Relaxed surfaces of Ge2TeSe (R-3m)

Miller indices refer to the conventional cell with roughly a = 4.1 Å, c = 20.2 Å. A slab's termination, or an adsorbate's site, needn't be the most stable one. Unless it was free, the lattice is the bulk crystal's, which may come from another functional.

A (10-14) slab (10 Ge, 5 Se and 5 Te atoms), relaxed in r2SCAN with the first 4 atoms held:
20
Lattice="4.1079 0 0 0 8.1874 0 0 0 25.9818" pbc="T T F"
Ge 0 0.072 12.929
Se 2.054 2.033 12.991
Te 2.054 6.126 12.991
Ge 0 3.993 13.052
Te 2.054 1.978 7.144
Ge 0 4.399 7.329
Se 2.054 6.026 7.275
Ge 0 0.111 7.371
Ge 2.054 6.337 9.897
Se 0 8.07 9.943
Ge 2.054 2.082 9.988
Te 0 4.018 10.096
Te 0 0.048 15.886
Ge 2.054 1.983 15.994
Se 0 4.183 16.039
Ge 2.054 5.916 16.084
Ge 0 3.954 18.611
Se 2.054 6.227 18.706
Ge 0 7.854 18.653
Te 2.054 2.087 18.838

A (10-17) slab (28 Ge, 14 Se and 14 Te atoms), relaxed in r2SCAN with the first 26 atoms held:
56
Lattice="4.1079 0 0 0 21.3017 0 0 0 29.8632" pbc="T T F"
Se 2.054 1.166 11.588
Se 0 11.817 11.588
Ge 2.054 9.914 12.063
Ge 0 20.565 12.063
Te 0 7.878 12.703
Te 2.054 18.529 12.703
Ge 2.054 5.842 13.343
Ge 0 16.493 13.343
Se 0 3.939 13.817
Se 2.054 14.59 13.817
Ge 2.054 2.036 14.292
Ge 0 12.687 14.292
Te 0 0 14.932
Te 2.054 10.651 14.932
Ge 0 8.615 15.572
Ge 2.054 19.266 15.572
Se 2.054 6.712 16.046
Se 0 17.363 16.046
Ge 0 4.809 16.521
Ge 2.054 15.46 16.521
Te 2.054 2.773 17.161
Te 0 13.424 17.161
Ge 0 0.737 17.801
Ge 2.054 11.387 17.801
Se 0 9.484 18.275
Se 2.054 20.135 18.275
Se 0 6.528 7.219
Ge 2.054 4.952 7.6
Ge 0 14.89 7.864
Te 2.054 13.062 8.117
Te 0 2.382 8.188
Ge 2.054 0.665 9.031
Ge 0 10.957 9.209
Se 2.054 9.185 9.391
Se 0 19.756 9.501
Ge 0 7.265 9.643
Ge 2.054 18.18 9.921
Te 2.054 5.178 10.402
Te 0 15.758 10.47
Ge 0 3.165 10.832
Ge 2.054 13.88 11.079
Ge 2.054 7.422 18.784
Ge 0 18.137 19.032
Te 0 5.543 19.393
Te 2.054 16.124 19.462
Ge 2.054 3.121 19.943
Ge 0 14.036 20.22
Se 0 1.545 20.362
Se 2.054 12.117 20.472
Ge 0 10.345 20.654
Ge 2.054 20.637 20.832
Te 2.054 8.24 21.746
Te 0 18.92 21.676
Ge 0 6.412 21.999
Ge 2.054 16.35 22.264
Se 0 14.773 22.644

A (21-34) slab (16 Ge, 8 Se and 8 Te atoms), relaxed in r2SCAN with the first 16 atoms held:
32
Lattice="7.0823 0 0 2.3827 10.6042 0 0 0 23.4052" pbc="T T F"
Ge 2.466 4.22 9.727
Se 3.541 1.591 9.755
Te 8.274 6.893 9.755
Ge 6.999 9.567 9.782
Ge 3.658 7.931 11.026
Te 0 0 11.053
Ge 5.807 2.674 11.081
Se 4.733 5.302 11.053
Ge 2.466 1.037 12.324
Te 1.191 3.711 12.352
Ge 6.999 6.384 12.379
Se 5.924 9.013 12.352
Ge 3.658 4.748 13.623
Se 4.733 2.119 13.651
Te 2.383 7.421 13.651
Ge 8.19 10.095 13.678
Te 8.153 10.008 7.18
Se 3.537 4.697 7.392
Ge 2.443 7.621 7.403
Ge 4.546 2.351 7.513
Ge 0.859 0.487 8.441
Te 7.024 3.149 8.424
Se 4.622 8.347 8.498
Ge 5.496 5.823 8.594
Ge 5.16 8.492 14.811
Se 6.034 5.968 14.907
Te 1.25 0.562 14.981
Ge 7.415 3.224 14.964
Ge 3.728 1.359 15.892
Ge 8.213 6.694 16.002
Se 7.119 9.618 16.013
Te 2.504 4.307 16.226

A (01-12) slab (10 Ge, 5 Se and 5 Te atoms), relaxed in r2SCAN with the first 10 atoms held:
20
Lattice="4.1079 0 0 0 7.0823 0 0 0 31.0919" pbc="T T F"
Se 2.054 1.158 12.194
Te 0 4.7 12.194
Ge 0 2.233 13.834
Ge 2.054 5.975 13.905
Te 2.054 3.508 15.546
Se 0 7.049 15.546
Ge 2.054 1.042 17.187
Ge 0 4.783 17.258
Te 0 2.317 18.898
Se 2.054 5.858 18.898
Ge 0 4.505 7.452
Te 2.054 5.934 8.714
Se 0 2.444 8.821
Ge 2.054 3.449 10.213
Ge 0 0.007 10.799
Ge 0 7.009 20.293
Ge 2.054 3.567 20.879
Se 0 4.572 22.271
Te 2.054 1.083 22.378
Ge 0 2.511 23.64
